Relaxed structures: I41md NbP(001) on P21/c GeS2(001)

10 cells of NbP(001) on 1 of GeS2(001), with [010] along [100]; the film is strained by +0.7% and −3.3% in the plane and +1.3% along its normal. The learned potential PET-MAD placed the film on the substrate, for up to three pairs of terminations. DFT then relaxed up to 6 Å on each side of the interface, with the rest of the substrate held and the rest of the film rigid, and the same atoms of each slab alone.

The interface (32 Ge, 50 Nb, 50 P and 64 S atoms), relaxed in r2SCAN+rVV10:
196
Lattice="6.7167 0 0 0 16.1174 0 0 0 48" pbc="T T F"
S 4.19 5.237 6.626
S 0.811 5.28 6.633
S 2.165 1.76 6.78
S 5.541 8.606 6.908
S 1.497 14.319 6.984
S 4.841 12.149 7.06
S 4.791 15.656 7.899
Ge 2.595 16.022 7.934
Ge 5.853 4.895 8.049
Ge 2.499 5.55 8.033
Ge 5.955 10.474 8.039
S 1.433 10.85 7.97
Ge 1.462 12.935 8.717
Ge 4.803 13.602 8.735
Ge 1.343 2.411 8.757
S 5.87 2.808 8.812
S 2.524 7.586 8.931
Ge 4.719 7.967 8.889
S 2.47 4.095 9.697
S 5.807 6.244 9.813
S 1.758 0.553 9.906
S 5.147 9.828 10.025
S 3.112 13.293 10.143
S 6.496 13.305 10.126
S 0.726 2.716 12.438
S 4.127 2.712 12.419
S 2.064 6.241 12.513
S 1.42 9.818 12.711
S 5.468 15.525 12.695
S 4.747 11.985 12.87
S 4.699 8.467 13.601
Ge 2.501 8.097 13.654
Ge 2.426 2.441 13.824
S 1.357 13.26 13.755
Ge 5.881 13.653 13.833
Ge 5.768 3.103 13.856
Ge 1.264 5.595 14.499
Ge 4.718 10.5 14.508
Ge 1.376 11.161 14.476
S 5.787 5.201 14.577
Ge 4.643 0.039 14.678
S 2.446 0.409 14.73
S 2.397 3.926 15.461
S 5.724 1.759 15.62
S 1.676 7.466 15.636
S 5.081 14.3 15.819
S 3.017 10.771 15.913
S 6.418 10.775 15.893
S 4.042 5.347 18.149
S 1.978 1.818 18.243
S 0.641 5.343 18.168
S 5.383 8.651 18.425
S 1.335 14.358 18.441
S 4.662 12.191 18.6
S 4.613 15.709 19.331
Ge 2.416 16.079 19.384
S 1.271 10.916 19.484
Ge 5.683 4.956 19.586
Ge 2.341 5.618 19.554
Ge 5.795 10.523 19.562
Ge 1.178 2.464 20.229
Ge 1.291 13.015 20.206
Ge 4.633 13.676 20.237
S 5.702 2.857 20.307
Ge 4.558 8.02 20.407
S 2.36 7.65 20.46
S 2.312 4.132 21.191
S 1.59 0.592 21.366
S 5.638 6.3 21.35
S 4.995 9.876 21.549
S 2.931 13.405 21.642
S 6.332 13.402 21.623
S 0.512 11.234 24.124
S 4.196 4.51 24.164
S 3.898 7.843 24.246
S 3.643 11.356 24.363
S 4.952 14.418 24.448
S 0.267 1.863 24.596
Ge 5.541 12.384 24.889
S 2.037 15.451 24.975
Ge 0.436 9.121 25.113
Ge 4.425 2.383 25.218
Ge 0.731 3.934 25.471
Ge 3.805 9.578 25.609
Ge 3.987 6.086 25.682
Ge 3.514 14.56 26.411
Ge 1.053 0.624 26.512
S 2.506 3.166 26.99
S 2.139 6.345 26.987
S 5.765 6.366 27.039
S 2.043 9.565 26.995
S 5.601 9.565 26.969
S 5.579 16.096 27.029
S 5.69 3.223 27.09
S 5.688 12.698 27.139
S 2.032 12.796 27.05
Nb 2.167 1.533 28.855
Nb 5.627 1.556 28.917
Nb 2.312 4.767 28.897
Nb 2.241 7.953 28.913
Nb 5.558 7.968 28.927
Nb 2.17 11.219 28.905
Nb 2.265 14.401 28.928
Nb 5.529 14.409 28.858
Nb 5.525 4.786 28.964
Nb 5.618 11.172 28.953
P 3.912 3.11 29.914
P 0.577 3.184 29.902
P 0.558 6.36 29.895
P 0.546 9.539 29.916
P 3.88 9.599 29.896
P 0.524 12.827 29.923
P 3.893 12.773 29.923
P 0.565 15.999 29.87
P 3.862 16.093 29.854
P 3.898 6.397 29.958
Nb 2.225 3.138 31.804
Nb 5.587 3.144 31.81
Nb 2.216 6.367 31.825
Nb 5.591 6.367 31.827
Nb 2.22 9.588 31.813
Nb 5.576 9.588 31.819
Nb 2.218 12.821 31.806
Nb 5.576 12.812 31.813
Nb 2.222 16.037 31.793
Nb 5.574 16.04 31.781
P 0.542 1.523 32.774
P 3.91 1.525 32.782
P 0.549 4.749 32.788
P 3.905 4.751 32.785
P 0.542 7.98 32.789
P 3.9 7.981 32.789
P 0.54 11.2 32.782
P 3.892 11.203 32.786
P 0.535 14.436 32.782
P 3.899 14.435 32.776
Nb 0.541 3.143 34.721
Nb 3.9 3.143 34.721
Nb 0.541 6.367 34.721
Nb 3.9 6.367 34.721
Nb 0.541 9.59 34.721
Nb 3.9 9.59 34.721
Nb 0.541 12.814 34.721
Nb 3.9 12.814 34.721
Nb 0.541 16.037 34.721
Nb 3.9 16.037 34.721
P 2.22 1.532 35.687
P 5.578 1.532 35.687
P 2.22 4.755 35.687
P 5.578 4.755 35.687
P 2.22 7.979 35.687
P 5.578 7.979 35.687
P 2.22 11.202 35.687
P 5.578 11.202 35.687
P 2.22 14.425 35.687
P 5.578 14.425 35.687
Nb 0.542 1.526 37.572
Nb 3.9 1.526 37.572
Nb 0.542 4.75 37.572
Nb 3.9 4.75 37.572
Nb 0.542 7.973 37.572
Nb 3.9 7.973 37.572
Nb 0.542 11.197 37.572
Nb 3.9 11.197 37.572
Nb 0.542 14.42 37.572
Nb 3.9 14.42 37.572
P 2.221 3.138 38.567
P 5.58 3.138 38.567
P 2.221 6.361 38.567
P 5.58 6.361 38.567
P 2.221 9.585 38.567
P 5.58 9.585 38.567
P 2.221 12.808 38.567
P 5.58 12.808 38.567
P 2.221 16.031 38.567
P 5.58 16.031 38.567
Nb 2.223 1.524 40.518
Nb 5.581 1.524 40.518
Nb 2.223 4.748 40.518
Nb 5.581 4.748 40.518
Nb 2.223 7.971 40.518
Nb 5.581 7.971 40.518
Nb 2.223 11.195 40.518
Nb 5.581 11.195 40.518
Nb 2.223 14.418 40.518
Nb 5.581 14.418 40.518
P 0.541 3.137 41.433
P 3.899 3.137 41.433
P 0.541 6.361 41.433
P 3.899 6.361 41.433
P 0.541 9.584 41.433
P 3.899 9.584 41.433
P 0.541 12.808 41.433
P 3.899 12.808 41.433
P 0.541 16.031 41.433
P 3.899 16.031 41.433

The strained slab of I41md NbP(001) alone (50 Nb and 50 P atoms), relaxed in r2SCAN+rVV10:
100
Lattice="6.7167 0 0 0 16.1174 0 0 0 25.6" pbc="T T F"
Nb 2.24 1.535 6.586
Nb 5.6 1.535 6.585
Nb 2.241 4.759 6.585
Nb 5.599 4.759 6.586
Nb 2.241 7.983 6.586
Nb 5.6 7.982 6.585
Nb 2.241 11.205 6.586
Nb 5.6 11.206 6.585
Nb 2.241 14.431 6.585
Nb 5.599 14.43 6.586
P 0.562 3.147 7.437
P 3.92 3.147 7.436
P 0.562 6.371 7.437
P 3.92 6.371 7.437
P 0.562 9.594 7.437
P 3.92 9.594 7.437
P 0.562 12.818 7.436
P 3.92 12.818 7.436
P 0.562 16.041 7.438
P 3.92 16.042 7.437
Nb 2.241 3.147 9.337
Nb 5.599 3.148 9.337
Nb 2.241 6.371 9.337
Nb 5.599 6.371 9.337
Nb 2.241 9.595 9.337
Nb 5.599 9.595 9.337
Nb 2.241 12.818 9.336
Nb 5.6 12.818 9.337
Nb 2.241 16.042 9.338
Nb 5.599 16.041 9.338
P 0.562 1.536 10.319
P 3.92 1.536 10.319
P 0.562 4.759 10.319
P 3.92 4.76 10.318
P 0.562 7.983 10.319
P 3.92 7.983 10.319
P 0.562 11.207 10.318
P 3.92 11.207 10.318
P 0.562 14.43 10.319
P 3.92 14.43 10.318
Nb 0.562 3.148 12.242
Nb 3.921 3.148 12.242
Nb 0.562 6.371 12.242
Nb 3.921 6.371 12.242
Nb 0.562 9.595 12.242
Nb 3.921 9.595 12.242
Nb 0.562 12.818 12.242
Nb 3.921 12.818 12.242
Nb 0.562 16.042 12.242
Nb 3.921 16.042 12.242
P 2.241 1.536 13.207
P 5.599 1.536 13.207
P 2.241 4.76 13.207
P 5.599 4.76 13.207
P 2.241 7.983 13.207
P 5.599 7.983 13.207
P 2.241 11.207 13.207
P 5.599 11.207 13.207
P 2.241 14.43 13.207
P 5.599 14.43 13.207
Nb 0.563 1.531 15.092
Nb 3.922 1.531 15.092
Nb 0.563 4.755 15.092
Nb 3.922 4.755 15.092
Nb 0.563 7.978 15.092
Nb 3.922 7.978 15.092
Nb 0.563 11.202 15.092
Nb 3.922 11.202 15.092
Nb 0.563 14.425 15.092
Nb 3.922 14.425 15.092
P 2.242 3.142 16.087
P 5.601 3.142 16.087
P 2.242 6.366 16.087
P 5.601 6.366 16.087
P 2.242 9.589 16.087
P 5.601 9.589 16.087
P 2.242 12.813 16.087
P 5.601 12.813 16.087
P 2.242 16.036 16.087
P 5.601 16.036 16.087
Nb 2.244 1.529 18.038
Nb 5.602 1.529 18.038
Nb 2.244 4.753 18.038
Nb 5.602 4.753 18.038
Nb 2.244 7.976 18.038
Nb 5.602 7.976 18.038
Nb 2.244 11.2 18.038
Nb 5.602 11.2 18.038
Nb 2.244 14.423 18.038
Nb 5.602 14.423 18.038
P 0.562 3.142 18.953
P 3.92 3.142 18.953
P 0.562 6.366 18.953
P 3.92 6.366 18.953
P 0.562 9.589 18.953
P 3.92 9.589 18.953
P 0.562 12.812 18.953
P 3.92 12.812 18.953
P 0.562 16.036 18.953
P 3.92 16.036 18.953
